Relaxed structures: P4/nmm NaMgAs(001) on Pm-3m SrTiO3(100)

4 cells of NaMgAs(001) on 5 of SrTiO3(100), with [010] along [012]; the film is strained by −0.1% and −0.1% in the plane and +0.2% along its normal. The learned potential PET-MAD placed the film on the substrate, for up to three pairs of terminations. DFT then relaxed up to 6 Å on each side of the interface, with the rest of the substrate held and the rest of the film rigid, and the same atoms of each slab alone.

The interface (24 As, 24 Mg, 24 Na, 75 O, 25 Sr and 25 Ti atoms), relaxed in r2SCAN+rVV10:
197
Lattice="3.902 7.804 0 -7.804 3.902 0 0 0 51.84" pbc="T T F"
O -1.954 1.948 6.559
O -5.856 5.85 6.559
O -1.954 5.85 6.559
O 1.948 5.85 6.559
O -1.954 9.752 6.559
Sr -7.8 3.904 6.768
Sr -3.898 3.904 6.768
Sr 0.004 3.904 6.768
Sr -3.898 7.806 6.768
Sr 0.004 7.806 6.768
O -0.001 1.949 8.505
Ti -1.95 1.952 8.46
O -5.854 3.9 8.504
O -1.952 3.9 8.504
O 1.95 3.9 8.504
Ti -5.852 5.854 8.46
O -3.903 5.851 8.505
Ti -1.95 5.854 8.46
O -0.001 5.851 8.505
Ti 1.952 5.854 8.46
O -1.952 7.802 8.504
O 1.95 7.802 8.504
O -3.903 9.753 8.505
Ti -1.95 9.756 8.46
O -0.001 9.753 8.505
O -1.952 1.949 10.471
Sr -7.802 3.903 10.513
Sr -3.9 3.903 10.513
Sr 0.002 3.903 10.513
O -5.854 5.851 10.471
O -1.952 5.851 10.471
O 1.95 5.851 10.471
Sr -3.9 7.805 10.513
Sr 0.002 7.805 10.513
O -1.952 9.753 10.471
O -3.902 1.951 12.406
Ti -1.951 1.951 12.406
O 0 1.951 12.406
O -5.853 3.902 12.406
O -1.951 3.902 12.406
O 1.951 3.902 12.406
Ti -5.853 5.853 12.406
O -3.902 5.853 12.406
Ti -1.951 5.853 12.406
O 0 5.853 12.406
Ti 1.951 5.853 12.406
O -1.951 7.804 12.406
O 1.951 7.804 12.406
O -3.902 9.755 12.406
Ti -1.951 9.755 12.406
Sr 0 0 14.357
O -1.951 1.951 14.357
Sr -3.902 3.902 14.357
Sr 0 3.902 14.357
O -5.853 5.853 14.357
O -1.951 5.853 14.357
O 1.951 5.853 14.357
Sr -3.902 7.804 14.357
Sr 0 7.804 14.357
O -1.951 9.755 14.357
O -3.902 1.951 16.308
Ti -1.951 1.951 16.308
O 0 1.951 16.308
O -5.853 3.902 16.308
O -1.951 3.902 16.308
O 1.951 3.902 16.308
Ti -5.853 5.853 16.308
O -3.902 5.853 16.308
Ti -1.951 5.853 16.308
O 0 5.853 16.308
Ti 1.951 5.853 16.308
O -1.951 7.804 16.308
O 1.951 7.804 16.308
O -3.902 9.755 16.308
Ti -1.951 9.755 16.308
Sr 0 0 18.259
O -1.951 1.951 18.259
Sr -3.902 3.902 18.259
Sr 0 3.902 18.259
O -5.853 5.853 18.259
O -1.951 5.853 18.259
O 1.951 5.853 18.259
Sr -3.902 7.804 18.259
Sr 0 7.804 18.259
O -1.951 9.755 18.259
Ti -1.959 1.947 20.191
O -3.896 1.955 20.225
O 0.006 1.951 20.221
O -5.846 3.903 20.238
O -1.942 3.904 20.221
Ti 1.942 5.843 20.167
Ti -5.857 5.85 20.164
O -3.9 5.854 20.203
Ti -1.962 5.855 20.162
O 0.006 5.855 20.239
O -5.847 7.809 20.203
O -1.943 7.802 20.202
O 1.955 7.807 20.224
O -3.892 9.758 20.203
Ti -1.967 9.75 20.165
O -1.936 1.963 22.219
Sr -3.888 3.869 22.17
Sr -0.039 3.868 22.179
O -5.839 5.909 22.163
O -1.989 5.863 22.165
O 2.017 5.858 22.168
Sr -3.918 7.798 22.202
Sr 0.008 7.816 22.17
Sr 3.867 7.818 22.177
O -1.943 9.711 22.17
O -5.816 3.91 23.972
Ti -5.834 5.803 23.984
Ti 1.894 5.784 23.994
Ti -1.965 5.88 23.986
O 0.021 5.874 23.971
Ti -2.027 9.752 23.996
Ti -1.988 1.919 24.14
O 1.918 3.913 24.108
O -3.873 5.819 24.108
O -1.877 7.827 24.111
O -3.884 9.826 24.116
O 0.059 1.907 24.173
O -3.886 2.011 24.189
O -1.876 3.949 24.18
O 1.923 7.808 24.177
Na 0.058 3.709 25.646
Na -3.695 3.974 25.655
Na 3.721 7.729 25.676
Na -0.091 7.994 25.687
As -1.906 1.94 27.172
As -3.831 7.775 27.293
As -5.812 3.87 27.369
As 0.082 5.834 27.369
Mg 0.06 0.971 28.796
Mg -3.854 2.89 28.793
Mg -0.929 3.888 28.791
Mg 2.04 4.845 28.764
Mg -4.813 5.846 28.756
Mg -1.902 6.809 28.763
Mg 1.055 7.778 28.798
Mg -2.875 9.709 28.771
As 1.016 2.903 30.349
As -2.866 4.835 30.348
As 2.987 6.827 30.355
As -0.894 8.755 30.354
Na -1.888 1.927 31.373
Na -5.79 3.878 31.373
Na 0.063 5.829 31.373
Na -3.839 7.78 31.373
Na 1.038 2.903 33.285
Na -2.864 4.854 33.285
Na 2.989 6.805 33.285
Na -0.913 8.756 33.285
As -1.888 1.927 34.332
As -5.79 3.878 34.332
As 0.063 5.829 34.332
As -3.839 7.78 34.332
Mg 0.063 0.952 35.877
Mg -3.839 2.903 35.877
Mg -0.913 3.878 35.877
Mg 2.014 4.854 35.877
Mg -4.815 5.829 35.877
Mg -1.888 6.805 35.877
Mg 1.038 7.78 35.877
Mg -2.864 9.731 35.877
As 1.038 2.903 37.423
As -2.864 4.854 37.423
As 2.989 6.805 37.423
As -0.913 8.756 37.423
Na -1.888 1.927 38.47
Na -5.79 3.878 38.47
Na 0.063 5.829 38.47
Na -3.839 7.78 38.47
Na 1.038 2.903 40.382
Na -2.864 4.854 40.382
Na 2.989 6.805 40.382
Na -0.913 8.756 40.382
As -1.896 1.929 41.394
As -5.798 3.88 41.394
As 0.055 5.83 41.394
As -3.847 7.781 41.394
Mg 0.051 0.953 42.924
Mg -3.851 2.904 42.924
Mg -0.928 3.877 42.925
Mg 2.002 4.855 42.924
Mg -4.83 5.828 42.925
Mg -1.9 6.806 42.924
Mg 1.023 7.779 42.925
Mg -2.879 9.73 42.925
As 1.025 2.903 44.481
As -2.877 4.854 44.481
As 2.976 6.805 44.481
As -0.926 8.756 44.481
Na -1.9 1.929 45.403
Na -5.802 3.88 45.403
Na 0.051 5.831 45.403
Na -3.851 7.782 45.403

The strained slab of P4/nmm NaMgAs(001) alone (24 As, 24 Mg and 24 Na atoms), relaxed in r2SCAN+rVV10:
72
Lattice="3.902 7.804 0 -7.804 3.902 0 0 0 33.6" pbc="T T F"
Na 1.05 2.898 7.208
Na -2.852 4.849 7.208
Na 3.001 6.8 7.208
Na -0.901 8.751 7.208
As -1.877 1.922 8.136
As -5.779 3.873 8.136
As 0.075 5.824 8.136
As -3.828 7.775 8.136
Mg 0.075 0.946 9.711
Mg -3.827 2.897 9.711
Mg -0.901 3.873 9.711
Mg 2.026 4.848 9.711
Mg -4.803 5.824 9.711
Mg -1.876 6.799 9.711
Mg 1.05 7.775 9.711
Mg -2.852 9.726 9.711
As 1.05 2.897 11.255
As -2.852 4.848 11.255
As 3.001 6.799 11.255
As -0.901 8.75 11.255
Na -1.874 1.921 12.29
Na -5.776 3.872 12.29
Na 0.077 5.823 12.29
Na -3.825 7.774 12.29
Na 1.052 2.896 14.203
Na -2.85 4.847 14.203
Na 3.003 6.798 14.203
Na -0.899 8.749 14.203
As -1.874 1.921 15.25
As -5.776 3.872 15.25
As 0.077 5.823 15.25
As -3.825 7.774 15.25
Mg 0.077 0.945 16.795
Mg -3.825 2.896 16.795
Mg -0.899 3.872 16.795
Mg 2.028 4.847 16.795
Mg -4.801 5.823 16.795
Mg -1.874 6.798 16.795
Mg 1.052 7.774 16.795
Mg -2.85 9.725 16.795
As 1.052 2.896 18.341
As -2.85 4.847 18.341
As 3.003 6.798 18.341
As -0.899 8.749 18.341
Na -1.874 1.921 19.388
Na -5.776 3.872 19.388
Na 0.077 5.823 19.388
Na -3.825 7.774 19.388
Na 1.052 2.896 21.3
Na -2.85 4.847 21.3
Na 3.003 6.798 21.3
Na -0.899 8.749 21.3
As -1.883 1.922 22.312
As -5.785 3.873 22.312
As 0.069 5.824 22.312
As -3.833 7.775 22.312
Mg 0.065 0.946 23.842
Mg -3.837 2.897 23.842
Mg -0.914 3.87 23.843
Mg 2.016 4.848 23.842
Mg -4.816 5.821 23.843
Mg -1.886 6.799 23.842
Mg 1.037 7.772 23.843
Mg -2.865 9.723 23.843
As 1.039 2.896 25.399
As -2.863 4.847 25.399
As 2.99 6.798 25.399
As -0.912 8.749 25.399
Na -1.886 1.922 26.321
Na -5.788 3.873 26.321
Na 0.065 5.824 26.321
Na -3.837 7.775 26.321

The interface (24 As, 24 Mg, 24 Na, 75 O, 25 Sr and 25 Ti atoms), relaxed in r2SCAN+rVV10:
197
Lattice="3.902 7.804 0 -7.804 3.902 0 0 0 53.76" pbc="T T F"
O -3.856 1.979 7.445
O 0.046 1.979 7.445
O -5.815 3.936 7.438
O -1.913 3.936 7.438
O -3.856 5.881 7.445
O 0.046 5.881 7.445
O -5.815 7.838 7.438
O -1.913 7.838 7.438
O 1.989 7.838 7.438
O -3.856 9.783 7.445
Ti -2.012 1.905 7.532
Ti -5.914 5.807 7.532
Ti -2.012 5.807 7.532
Ti 1.89 5.807 7.532
Ti -2.012 9.709 7.532
Sr -3.937 3.886 9.273
Sr -0.035 3.886 9.273
Sr -3.937 7.788 9.273
Sr -0.035 7.788 9.273
Sr 3.867 7.788 9.273
O -1.932 1.957 9.373
O -5.834 5.859 9.373
O -1.932 5.859 9.373
O 1.97 5.859 9.373
O -1.932 9.761 9.373
Ti -1.994 1.948 11.341
O -3.88 1.952 11.323
O 0.022 1.952 11.323
O -5.825 3.902 11.324
O -1.923 3.902 11.324
Ti -5.896 5.85 11.341
Ti -1.994 5.85 11.341
Ti 1.908 5.85 11.341
O -3.88 5.854 11.323
O 0.022 5.854 11.323
O -5.825 7.804 11.324
O -1.923 7.804 11.324
O 1.979 7.804 11.324
O -3.88 9.755 11.323
Ti -1.994 9.752 11.341
Sr 0 0 13.263
O -1.951 1.951 13.263
Sr -3.902 3.902 13.263
Sr 0 3.902 13.263
O -5.853 5.853 13.263
O -1.951 5.853 13.263
O 1.951 5.853 13.263
Sr -3.902 7.804 13.263
Sr 0 7.804 13.263
O -1.951 9.755 13.263
O -3.902 1.951 15.214
Ti -1.951 1.951 15.214
O 0 1.951 15.214
O -5.853 3.902 15.214
O -1.951 3.902 15.214
O 1.951 3.902 15.214
Ti -5.853 5.853 15.214
O -3.902 5.853 15.214
Ti -1.951 5.853 15.214
O 0 5.853 15.214
Ti 1.951 5.853 15.214
O -1.951 7.804 15.214
O 1.951 7.804 15.214
O -3.902 9.755 15.214
Ti -1.951 9.755 15.214
Sr 0 0 17.165
O -1.951 1.951 17.165
Sr -3.902 3.902 17.165
Sr 0 3.902 17.165
O -5.853 5.853 17.165
O -1.951 5.853 17.165
O 1.951 5.853 17.165
Sr -3.902 7.804 17.165
Sr 0 7.804 17.165
O -1.951 9.755 17.165
O -3.902 1.951 19.116
Ti -1.951 1.951 19.116
O 0 1.951 19.116
O -5.853 3.902 19.116
O -1.951 3.902 19.116
O 1.951 3.902 19.116
Ti -5.853 5.853 19.116
O -3.902 5.853 19.116
Ti -1.951 5.853 19.116
O 0 5.853 19.116
Ti 1.951 5.853 19.116
O -1.951 7.804 19.116
O 1.951 7.804 19.116
O -3.902 9.755 19.116
Ti -1.951 9.755 19.116
Sr -3.905 3.907 21.017
Sr 0.001 3.904 21.019
Sr -3.898 7.804 21.017
Sr 0.003 7.81 21.017
Sr 3.9 7.803 21.017
O -1.951 9.754 21.017
O -1.943 1.947 21.064
O -1.955 5.844 21.064
O -5.849 5.86 21.065
O 1.943 5.856 21.064
O -3.897 1.956 22.954
O -0.026 1.952 23.019
O -5.857 3.905 22.956
O -1.95 3.928 23.02
O 0.026 5.85 23.018
O -5.855 7.777 23.021
O -1.945 7.799 22.952
O -3.906 9.749 22.954
Ti -1.95 9.762 23.009
Ti -1.958 1.988 23.057
Ti 1.959 5.83 23.058
Ti -5.881 5.852 23.059
O -3.902 5.853 23.105
Ti -1.919 5.867 23.058
O 1.951 7.803 23.102
Sr -4.002 3.944 24.773
Sr 0.002 3.907 24.811
Sr -3.796 7.775 24.77
Sr 0.037 7.911 24.771
Sr -3.94 11.612 24.77
O -1.951 9.749 24.855
O -2.061 2.079 24.984
O -5.984 5.739 24.984
O 2.062 5.725 24.984
O -1.82 5.964 24.984
Na -2.438 2.546 27.184
Na 2.445 5.264 27.184
Na -6.443 5.361 27.186
Na -1.354 6.347 27.184
As -1.945 9.76 28.14
As -3.897 5.857 28.243
As 1.957 7.807 28.245
As 0.005 3.905 28.262
Mg -4.869 3.867 29.726
Mg -2.924 7.847 29.724
Mg -0.034 8.781 29.725
Mg -3.857 10.737 29.725
Mg -0.953 1.92 29.846
Mg -1.981 4.865 29.845
Mg 0.964 5.892 29.846
Mg -5.813 6.85 29.845
As -2.934 2.904 31.331
As -6.796 4.869 31.331
As -0.998 6.846 31.33
As -4.859 8.81 31.331
Na 0.007 3.906 32.383
Na -3.895 5.857 32.383
Na 1.958 7.808 32.383
Na -1.944 9.759 32.383
Na -2.92 2.93 34.296
Na -6.822 4.881 34.296
Na -0.969 6.832 34.296
Na -4.871 8.783 34.296
As 0.007 3.906 35.343
As -3.895 5.857 35.343
As 1.958 7.808 35.343
As -1.944 9.759 35.343
Mg -0.969 1.955 36.889
Mg -4.871 3.906 36.889
Mg -1.944 4.881 36.889
Mg 0.982 5.857 36.889
Mg -5.846 6.832 36.889
Mg -2.92 7.808 36.889
Mg 0.007 8.783 36.889
Mg -3.895 10.734 36.889
As -2.92 2.93 38.434
As -6.822 4.881 38.434
As -0.969 6.832 38.434
As -4.871 8.783 38.434
Na 0.007 3.906 39.481
Na -3.895 5.857 39.481
Na 1.958 7.808 39.481
Na -1.944 9.759 39.481
Na -2.92 2.93 41.393
Na -6.822 4.881 41.393
Na -0.969 6.832 41.393
Na -4.871 8.783 41.393
As -0.001 3.907 42.405
As -3.903 5.858 42.405
As 1.95 7.809 42.405
As -1.952 9.76 42.405
Mg -0.984 1.953 43.936
Mg -4.886 3.904 43.936
Mg -1.956 4.882 43.935
Mg 0.967 5.855 43.936
Mg -5.858 6.833 43.935
Mg -2.935 7.806 43.936
Mg -0.005 8.784 43.935
Mg -3.907 10.735 43.935
As -2.933 2.93 45.492
As -6.835 4.881 45.492
As -0.982 6.832 45.492
As -4.883 8.783 45.492
Na -0.005 3.907 46.414
Na -3.907 5.858 46.414
Na 1.946 7.809 46.414
Na -1.956 9.76 46.414
